Relaxed structures: Pmc21 AlInN2(010) [wurtzite (10-10)] on P42/nmc HfO2(101)

4 cells of AlInN2(010) on 3 of HfO2(101), with [100] along [10-1]; the film is strained by −0.4% and −4.7% in the plane and +2.0% along its normal. The learned potential PET-MAD placed the film on the substrate, for up to three pairs of terminations. DFT then relaxed up to 6 Å on each side of the interface, with the rest of the substrate held and the rest of the film rigid, and the same atoms of each slab alone.

The interface (32 Al, 42 Hf, 32 In, 64 N and 84 O atoms), relaxed in r2SCAN+rVV10:
254
Lattice="0 6.265 0 -10.6927 0 0 0 0 56" pbc="T T F"
O -8.926 5.683 6.718
O -5.362 5.683 6.718
O -1.798 5.683 6.718
O -7.128 2.238 6.922
O -3.564 2.238 6.922
O 0 2.238 6.922
Hf -8.917 1.302 7.553
Hf -5.352 1.302 7.553
Hf -1.788 1.302 7.553
Hf -10.681 4.524 7.649
Hf -7.116 4.524 7.649
Hf -3.552 4.524 7.649
O -8.907 3.644 8.234
O -5.343 3.644 8.234
O -1.778 3.644 8.234
O -7.134 0.114 8.478
O -3.57 0.114 8.478
O -0.006 0.114 8.478
O -8.915 1.509 9.62
O -5.35 1.509 9.62
O -1.786 1.509 9.62
O -10.691 4.261 9.883
O -7.126 4.261 9.883
O -3.562 4.261 9.883
Hf -10.692 0.277 10.523
Hf -7.127 0.277 10.523
Hf -3.563 0.277 10.523
Hf -8.911 3.38 10.478
Hf -5.347 3.38 10.478
Hf -1.783 3.38 10.478
O -8.91 5.679 11.106
O -5.346 5.679 11.106
O -1.782 5.679 11.106
O -7.128 2.149 11.373
O -3.564 2.149 11.373
O 0 2.149 11.373
O -8.911 3.565 12.563
O -5.346 3.565 12.563
O -1.782 3.565 12.563
O -7.128 0.022 12.847
O -3.564 0.022 12.847
O 0 0.022 12.847
Hf -7.128 2.3 13.438
Hf -3.564 2.3 13.438
Hf 0 2.3 13.438
Hf -8.911 5.433 13.438
Hf -5.346 5.433 13.438
Hf -1.782 5.433 13.438
O -8.911 1.446 14.028
O -5.346 1.446 14.028
O -1.782 1.446 14.028
O -7.128 4.168 14.313
O -3.564 4.168 14.313
O 0 4.168 14.313
O -8.911 5.593 15.494
O -5.346 5.593 15.494
O -1.782 5.593 15.494
O -7.128 2.05 15.778
O -3.564 2.05 15.778
O 0 2.05 15.778
Hf -8.911 1.196 16.369
Hf -5.346 1.196 16.369
Hf -1.782 1.196 16.369
Hf -7.128 4.328 16.369
Hf -3.564 4.328 16.369
Hf 0 4.328 16.369
O -8.911 3.474 16.96
O -5.346 3.474 16.96
O -1.782 3.474 16.96
O -7.128 6.196 17.244
O -3.564 6.196 17.244
O 0 6.196 17.244
O -8.911 1.356 18.425
O -5.346 1.356 18.425
O -1.782 1.356 18.425
O -7.128 4.077 18.709
O -3.564 4.077 18.709
O 0 4.077 18.709
Hf -7.128 0.091 19.3
Hf -3.564 0.091 19.3
Hf 0 0.091 19.3
Hf -8.911 3.223 19.3
Hf -5.346 3.223 19.3
Hf -1.782 3.223 19.3
O -8.911 5.502 19.891
O -5.346 5.502 19.891
O -1.782 5.502 19.891
O -7.128 1.959 20.175
O -3.564 1.959 20.175
O 0 1.959 20.175
O -1.823 3.373 21.331
O -8.911 3.389 21.4
O -5.357 3.391 21.388
O -7.037 6.135 21.678
O -3.58 6.077 21.693
O -0.02 6.061 21.676
Hf -3.55 2.068 22.146
Hf -8.833 5.276 22.101
Hf -0.101 2.111 22.269
Hf -7.027 2.198 22.289
Hf -1.767 5.247 22.39
Hf -5.325 5.257 22.424
O -8.884 1.227 22.738
O -1.853 1.236 22.882
O -5.27 1.317 22.994
O -3.513 3.893 23.157
O -0.341 3.882 23.187
O -7.029 4.051 23.216
O -9.19 5.212 24.062
O -5.207 5.429 24.486
O -10.585 1.879 24.592
O -7.247 1.944 24.596
O -1.697 5.508 24.558
Hf -8.906 0.77 24.807
Hf -3.545 3.941 25.185
Hf -0.073 4.168 25.24
Hf -7.042 4.058 25.404
Hf -5.652 0.952 25.529
O -1.773 3.064 25.537
O -5.3 3.039 25.578
Hf -1.498 1.019 25.662
O -3.546 1.354 25.775
O -7.389 6.005 25.803
O -8.932 3.444 26.068
O -10.228 6.132 26.142
O -3.58 5.228 26.611
N -6.029 1.019 27.725
N -1.178 1.058 27.825
N -6.458 4.134 27.798
N -0.762 4.171 27.843
In -9.736 0.932 28.046
In -3.866 0.947 27.968
In -9.364 4.104 28.066
In -4.367 4.186 28.225
Al -6.744 2.509 28.722
Al -6.769 5.765 28.702
Al -1.441 2.691 28.776
Al -1.436 5.636 28.802
N -8.606 2.414 29.043
N -3.278 2.635 29.08
N -8.603 5.766 29.063
N -3.229 5.674 29.236
N -5.95 2.57 30.469
N -0.597 2.572 30.491
N -5.951 5.714 30.466
N -0.569 5.721 30.507
Al -9.428 2.535 30.741
Al -4.095 2.573 30.758
Al -9.412 5.699 30.756
Al -4.1 5.728 30.818
N -8.904 4.114 31.638
N -8.904 0.992 31.675
In -6.745 1.009 31.687
N -3.572 1.033 31.69
In -1.407 1.009 31.687
In -6.741 4.141 31.673
N -3.579 4.136 31.685
In -1.403 4.148 31.688
In -9.44 1.008 33.734
In -4.093 1.008 33.734
In -9.44 4.141 33.734
In -4.093 4.141 33.734
N -6.254 1 33.807
N -0.907 1 33.807
N -6.254 4.133 33.807
N -0.907 4.133 33.807
Al -6.777 2.569 34.731
Al -1.431 2.569 34.731
Al -6.777 5.701 34.731
Al -1.431 5.701 34.731
N -8.642 2.579 34.906
N -3.296 2.579 34.906
N -8.642 5.712 34.906
N -3.296 5.712 34.906
N -5.968 2.577 36.417
N -0.622 2.577 36.417
N -5.968 5.709 36.417
N -0.622 5.709 36.417
Al -9.45 2.569 36.594
Al -4.104 2.569 36.594
Al -9.45 5.701 36.594
Al -4.104 5.701 36.594
N -8.927 1 37.519
N -3.581 1 37.519
N -8.927 4.133 37.519
N -3.581 4.133 37.519
In -6.766 1.006 37.591
In -1.419 1.006 37.591
In -6.766 4.138 37.591
In -1.419 4.138 37.591
In -9.44 1.008 39.611
In -4.093 1.008 39.611
In -9.44 4.141 39.611
In -4.093 4.141 39.611
N -6.254 1 39.684
N -0.907 1 39.684
N -6.254 4.133 39.684
N -0.907 4.133 39.684
Al -6.777 2.569 40.608
Al -1.431 2.569 40.608
Al -6.777 5.701 40.608
Al -1.431 5.701 40.608
N -8.642 2.579 40.783
N -3.296 2.579 40.783
N -8.642 5.712 40.783
N -3.296 5.712 40.783
N -5.968 2.577 42.294
N -0.622 2.577 42.294
N -5.968 5.709 42.294
N -0.622 5.709 42.294
Al -9.45 2.569 42.471
Al -4.104 2.569 42.471
Al -9.45 5.701 42.471
Al -4.104 5.701 42.471
N -8.927 1 43.396
N -3.581 1 43.396
N -8.927 4.133 43.396
N -3.581 4.133 43.396
In -6.766 1.006 43.469
In -1.419 1.006 43.469
In -6.766 4.138 43.469
In -1.419 4.138 43.469
In -9.425 1.003 45.492
N -6.24 1.004 45.544
In -4.078 1.003 45.492
N -0.893 1.004 45.544
In -9.425 4.136 45.492
N -6.24 4.136 45.544
In -4.078 4.136 45.492
N -0.893 4.136 45.544
Al -6.78 2.571 46.428
Al -1.434 2.571 46.428
Al -6.78 5.703 46.428
Al -1.434 5.703 46.428
N -8.635 2.57 46.664
N -3.288 2.57 46.664
N -8.635 5.702 46.664
N -3.288 5.702 46.664
N -5.959 2.57 48.147
N -0.613 2.57 48.147
N -5.959 5.702 48.147
N -0.613 5.702 48.147
Al -9.448 2.567 48.418
Al -4.101 2.567 48.418
Al -9.448 5.7 48.418
Al -4.101 5.7 48.418
In -6.946 1.004 49.117
In -1.6 1.004 49.117
In -6.946 4.136 49.117
In -1.6 4.136 49.117
N -8.969 1.002 49.284
N -3.623 1.002 49.284
N -8.969 4.134 49.284
N -3.623 4.134 49.284

The strained slab of Pmc21 AlInN2(010) [wurtzite (10-10)] alone (32 Al, 32 In and 64 N atoms), relaxed in r2SCAN+rVV10:
128
Lattice="0 6.265 0 -10.6927 0 0 0 0 34.56" pbc="T T F"
N -6.298 1.004 6.594
N -0.952 1.004 6.594
N -6.298 4.137 6.594
N -0.952 4.137 6.594
In -9.614 1.005 6.738
In -4.268 1.005 6.738
In -9.614 4.137 6.738
In -4.268 4.137 6.738
Al -6.776 2.571 7.452
Al -1.43 2.571 7.452
Al -6.776 5.703 7.452
Al -1.43 5.703 7.452
N -8.634 2.571 7.723
N -3.288 2.571 7.723
N -8.634 5.704 7.723
N -3.288 5.704 7.723
N -5.963 2.57 9.21
N -0.616 2.57 9.21
N -5.963 5.703 9.21
N -0.616 5.703 9.21
Al -9.456 2.571 9.438
Al -4.11 2.571 9.438
Al -9.456 5.704 9.438
Al -4.11 5.704 9.438
N -8.918 1.005 10.332
N -3.572 1.005 10.332
N -8.918 4.138 10.332
N -3.572 4.138 10.332
In -6.754 1.004 10.381
In -1.408 1.004 10.381
In -6.754 4.137 10.381
In -1.408 4.137 10.381
In -9.44 1.008 12.414
In -4.094 1.008 12.414
In -9.44 4.14 12.414
In -4.094 4.14 12.414
N -6.254 1 12.487
N -0.908 1 12.487
N -6.254 4.132 12.487
N -0.908 4.132 12.487
Al -6.778 2.568 13.411
Al -1.431 2.568 13.411
Al -6.778 5.701 13.411
Al -1.431 5.701 13.411
N -8.643 2.579 13.586
N -3.296 2.579 13.586
N -8.643 5.711 13.586
N -3.296 5.711 13.586
N -5.968 2.576 15.097
N -0.622 2.576 15.097
N -5.968 5.709 15.097
N -0.622 5.709 15.097
Al -9.451 2.568 15.274
Al -4.104 2.568 15.274
Al -9.451 5.701 15.274
Al -4.104 5.701 15.274
N -8.928 1 16.199
N -3.582 1 16.199
N -8.928 4.133 16.199
N -3.582 4.133 16.199
In -6.766 1.005 16.271
In -1.42 1.005 16.271
In -6.766 4.138 16.271
In -1.42 4.138 16.271
In -9.44 1.008 18.292
In -4.094 1.008 18.292
In -9.44 4.14 18.292
In -4.094 4.14 18.292
N -6.254 1 18.364
N -0.908 1 18.364
N -6.254 4.132 18.364
N -0.908 4.132 18.364
Al -6.778 2.568 19.288
Al -1.431 2.568 19.288
Al -6.778 5.701 19.288
Al -1.431 5.701 19.288
N -8.643 2.579 19.463
N -3.296 2.579 19.463
N -8.643 5.711 19.463
N -3.296 5.711 19.463
N -5.968 2.576 20.975
N -0.622 2.576 20.975
N -5.968 5.709 20.975
N -0.622 5.709 20.975
Al -9.451 2.568 21.151
Al -4.104 2.568 21.151
Al -9.451 5.701 21.151
Al -4.104 5.701 21.151
N -8.928 1 22.076
In -6.766 1.005 22.149
N -3.582 1 22.076
In -1.42 1.005 22.149
N -8.928 4.133 22.076
In -6.766 4.138 22.149
N -3.582 4.133 22.076
In -1.42 4.138 22.149
In -9.425 1.003 24.172
N -6.24 1.004 24.224
In -4.079 1.003 24.172
N -0.894 1.004 24.224
In -9.425 4.135 24.172
N -6.24 4.136 24.224
In -4.079 4.135 24.172
N -0.894 4.136 24.224
Al -6.781 2.57 25.109
Al -1.434 2.57 25.109
Al -6.781 5.703 25.109
Al -1.434 5.703 25.109
N -8.635 2.57 25.345
N -3.289 2.57 25.345
N -8.635 5.702 25.345
N -3.289 5.702 25.345
N -5.96 2.569 26.827
N -0.613 2.569 26.827
N -5.96 5.702 26.827
N -0.613 5.702 26.827
Al -9.448 2.567 27.098
Al -4.102 2.567 27.098
Al -9.448 5.7 27.098
Al -4.102 5.7 27.098
In -6.947 1.003 27.797
In -1.601 1.003 27.797
In -6.947 4.136 27.797
In -1.601 4.136 27.797
N -8.97 1.001 27.964
N -3.623 1.001 27.964
N -8.97 4.134 27.964
N -3.623 4.134 27.964
